Relaxed surfaces of ZnGa4TeSb4 (P1)

Miller indices refer to the conventional cell with roughly a = 7.5 Å, b = 7.5 Å, c = 6.1 Å, alpha = 65.9°, beta = 65.9°, gamma = 80.4°. A slab's termination, or an adsorbate's site, needn't be the most stable one. Unless it was free, the lattice is the bulk crystal's, which may come from another functional.

A (10-2) slab (20 Ga, 20 Sb, 5 Te and 5 Zn atoms), relaxed in r2SCAN+rVV10 with the first 10 atoms held:
50
Lattice="7.4705 0 0 2.5076 17.6455 0 0 0 23.0466" pbc="T T F"
Te 3.755 2.643 11.521
Zn 1.212 3.548 11.516
Sb 1.225 6.155 11.486
Ga 6.227 7.08 11.483
Sb 6.262 9.713 11.535
Ga 3.791 10.601 11.462
Sb 3.776 13.227 11.494
Sb 8.726 16.779 11.491
Ga 6.206 17.572 11.485
Ga 8.787 14.136 11.585
Sb 3.904 13.321 6.822
Sb 3.891 2.754 6.917
Sb 6.449 9.9 6.863
Sb 8.833 16.868 6.935
Te 1.379 6.221 7.109
Ga 4.13 10.859 7.621
Ga 4.038 0.248 7.706
Ga 1.596 3.67 7.74
Zn 6.531 7.435 7.662
Ga 9.155 14.364 7.652
Ga 4.972 3.553 9.222
Ga 7.4 10.485 9.25
Zn 4.841 14.044 9.209
Sb 5.001 6.18 9.318
Sb 2.479 9.718 9.339
Sb 4.941 16.682 9.341
Ga 9.939 17.617 9.25
Sb 7.425 2.607 9.42
Ga 2.535 7.07 9.394
Te 7.461 13.231 9.384
Sb 4.955 6.167 13.612
Sb 7.413 13.151 13.627
Ga 0.029 0.004 13.659
Sb 7.472 2.635 13.663
Ga 2.428 6.958 13.706
Te 2.476 9.694 13.667
Ga 4.944 14.129 13.705
Sb 5.008 16.767 13.7
Zn 7.334 10.516 13.81
Ga 4.997 3.525 13.875
Ga 6.551 7.301 15.342
Ga 9.092 14.264 15.255
Zn 4.039 0.357 15.354
Ga 1.623 3.772 15.364
Ga 4.196 10.841 15.359
Te 8.862 16.795 15.938
Sb 1.4 6.309 16.069
Sb 3.92 13.36 16.078
Sb 3.918 2.8 16.161
Sb 6.395 9.756 16.185

A (2-12) slab (20 Ga, 20 Sb, 5 Te and 5 Zn atoms), relaxed in r2SCAN+rVV10 with the first 10 atoms held:
50
Lattice="7.4865 0 0 2.4941 17.6069 0 0 0 23.0302" pbc="T T F"
Te 1.26 0.861 11.514
Zn 1.257 3.56 11.508
Sb 6.27 4.377 11.508
Ga 6.212 7.002 11.462
Sb 3.734 7.932 11.49
Sb 8.7 11.46 11.523
Ga 8.72 14.097 11.48
Sb 6.226 14.936 11.5
Ga 6.323 17.558 11.515
Ga 3.682 10.573 11.568
Sb 6.085 14.842 6.816
Sb 1.079 0.739 6.944
Sb 3.559 7.772 6.851
Sb 8.538 11.385 6.958
Te 6.182 4.306 7.087
Ga 3.313 10.233 7.639
Ga 5.893 17.296 7.642
Ga 1.014 3.217 7.728
Zn 5.842 6.899 7.683
Ga 8.341 13.915 7.693
Ga 2.537 7.132 9.219
Zn 5.108 14.209 9.213
Ga 9.963 17.558 9.249
Sb 4.994 0.906 9.336
Ga 7.582 10.552 9.298
Te 5 11.457 9.345
Ga 4.969 3.554 9.359
Sb 2.518 4.481 9.385
Sb 7.504 7.922 9.365
Sb 2.572 14.935 9.364
Sb 2.523 4.371 13.641
Sb 2.514 15.01 13.64
Sb 4.982 0.918 13.676
Ga 5.036 3.563 13.718
Ga 2.582 7 13.722
Te 7.504 7.949 13.672
Sb 5.065 11.43 13.651
Ga 4.982 14.061 13.659
Zn 7.6 10.696 13.801
Ga 7.463 0.056 13.85
Ga 5.823 6.715 15.336
Ga 3.35 10.389 15.324
Ga 8.48 13.723 15.323
Zn 5.833 17.435 15.334
Ga 0.937 3.253 15.367
Te 6.167 14.855 15.936
Sb 3.564 7.856 16.043
Sb 1.066 0.754 16.141
Sb 6.102 4.245 16.092
Sb 8.57 11.301 16.218

A (322) slab (20 Ga, 20 Sb, 5 Te and 5 Zn atoms), relaxed in r2SCAN+rVV10 with the first 10 atoms held:
50
Lattice="7.4799 0 0 2.4818 17.6419 0 0 0 22.9891" pbc="T T F"
Ga 3.7 0.074 11.511
Sb 1.188 0.823 11.496
Ga 1.155 3.446 11.532
Sb 6.194 4.426 11.503
Zn 6.166 7.03 11.457
Sb 3.715 7.916 11.516
Ga 3.711 10.547 11.473
Sb 8.69 11.434 11.478
Ga 8.738 14.08 11.509
Te 6.182 14.991 11.507
Sb 6.066 14.875 6.789
Sb 1.058 0.698 6.865
Sb 5.954 4.267 6.911
Sb 3.493 7.767 6.916
Te 8.628 11.43 7.138
Zn 0.746 3.172 7.594
Ga 5.831 17.352 7.614
Ga 5.824 6.759 7.652
Ga 8.305 14.048 7.745
Ga 3.461 10.23 7.764
Zn 5.02 14.189 9.131
Ga 0.032 0.047 9.212
Sb 4.978 0.862 9.331
Ga 5.043 3.526 9.27
Te 2.434 4.373 9.328
Ga 2.488 7.095 9.311
Sb 7.45 7.884 9.356
Ga 7.387 10.501 9.368
Sb 4.983 11.565 9.359
Sb 2.542 15.038 9.405
Sb 2.515 4.452 13.572
Sb 5.023 0.881 13.662
Ga 5.003 3.518 13.69
Te 7.454 7.956 13.654
Sb 4.923 11.378 13.661
Sb 2.448 15.011 13.694
Zn 2.482 17.622 13.675
Ga 2.558 7.115 13.764
Ga 7.475 10.719 13.766
Ga 4.897 14.003 13.767
Ga 0.875 3.366 15.258
Ga 5.765 6.76 15.342
Ga 8.301 13.778 15.344
Ga 5.888 17.304 15.258
Zn 3.286 10.326 15.388
Te 1.161 0.849 15.988
Sb 6.042 4.244 16.069
Sb 3.519 7.81 16.113
Sb 8.464 11.302 16.137
Sb 5.978 14.833 16.071

A (130) slab (20 Ga, 20 Sb, 5 Te and 5 Zn atoms), relaxed in r2SCAN+rVV10 with the first 10 atoms held:
50
Lattice="6.1093 0 0 0.0046 21.6137 0 0 0 23.0067" pbc="T T F"
Ga 6.055 -0.001 11.497
Sb 4.566 2.169 11.521
Sb 4.538 6.484 11.493
Ga 0.047 8.577 11.501
Te 4.582 10.801 11.498
Ga 6.101 13.053 11.469
Sb 4.55 15.168 11.478
Zn 6.071 17.284 11.454
Sb 4.59 19.427 11.5
Ga 6.067 4.324 11.552
Sb 4.401 10.816 6.832
Sb 4.301 2.167 6.864
Sb 4.33 6.508 6.903
Sb 4.331 15.095 6.904
Te 4.508 19.43 7.117
Zn 5.567 4.348 7.614
Ga 5.674 0.158 7.711
Ga 5.627 8.667 7.653
Ga 5.662 12.921 7.654
Ga 5.721 17.112 7.751
Zn 3.113 10.783 9.146
Ga 3.103 6.568 9.23
Ga 3.176 2.167 9.266
Te 1.521 4.32 9.319
Sb 1.53 8.692 9.334
Sb 1.554 12.906 9.336
Ga 3.057 15.075 9.268
Sb 1.553 0.041 9.378
Sb 1.583 17.271 9.407
Ga 3.015 19.462 9.38
Sb 1.56 0.062 13.608
Sb 1.58 4.33 13.629
Sb 1.517 12.924 13.633
Te 1.555 17.279 13.633
Zn 3.074 2.199 13.683
Ga 3.079 6.526 13.748
Sb 1.488 8.64 13.719
Ga 3.128 15.014 13.702
Ga 3.083 19.53 13.679
Ga 3.068 10.756 13.815
Ga 5.682 4.514 15.272
Ga 5.635 12.877 15.332
Ga 5.595 17.292 15.29
Ga 5.69 21.559 15.25
Zn 5.605 8.612 15.402
Te 4.519 2.176 15.965
Sb 4.388 15.107 16.045
Sb 4.262 6.475 16.135
Sb 4.334 10.787 16.125
Sb 4.332 19.472 16.05

A (101) slab (12 Ga, 12 Sb, 3 Te and 3 Zn atoms), relaxed in r2SCAN+rVV10 with the first 12 atoms held:
30
Lattice="7.4705 0 0 1.2515 7.3811 0 0 0 28.9793" pbc="T T F"
Zn 2.449 2.126 11.508
Te 4.992 1.698 12.306
Ga 6.279 4.085 12.573
Sb 1.268 3.57 13.329
Ga 2.482 5.894 13.556
Sb 4.951 5.455 14.37
Ga 4.935 0.368 14.674
Sb 8.707 7.374 15.373
Ga 1.284 2.287 15.62
Sb 3.755 1.927 16.434
Zn 4.938 4.235 16.673
Te 7.481 3.807 17.472
Te 3.731 6.913 7.074
Sb 6.343 1.216 7.91
Ga 3.762 1.536 8.004
Ga 7.347 3.405 8.882
Sb 2.461 3.432 9.193
Ga 3.661 5.774 9.403
Sb 6.148 5.305 10.221
Ga 6.304 0.194 10.391
Sb 2.521 7.201 11.282
Ga 1.309 6.165 17.72
Sb 3.78 5.699 18.509
Ga 3.659 0.709 18.778
Sb 6.226 0.342 19.4
Ga 7.604 2.574 19.944
Ga 4.045 3.974 20.458
Sb 2.511 1.912 20.847
Zn 7.024 5.885 21.05
Sb 6.203 3.702 21.93
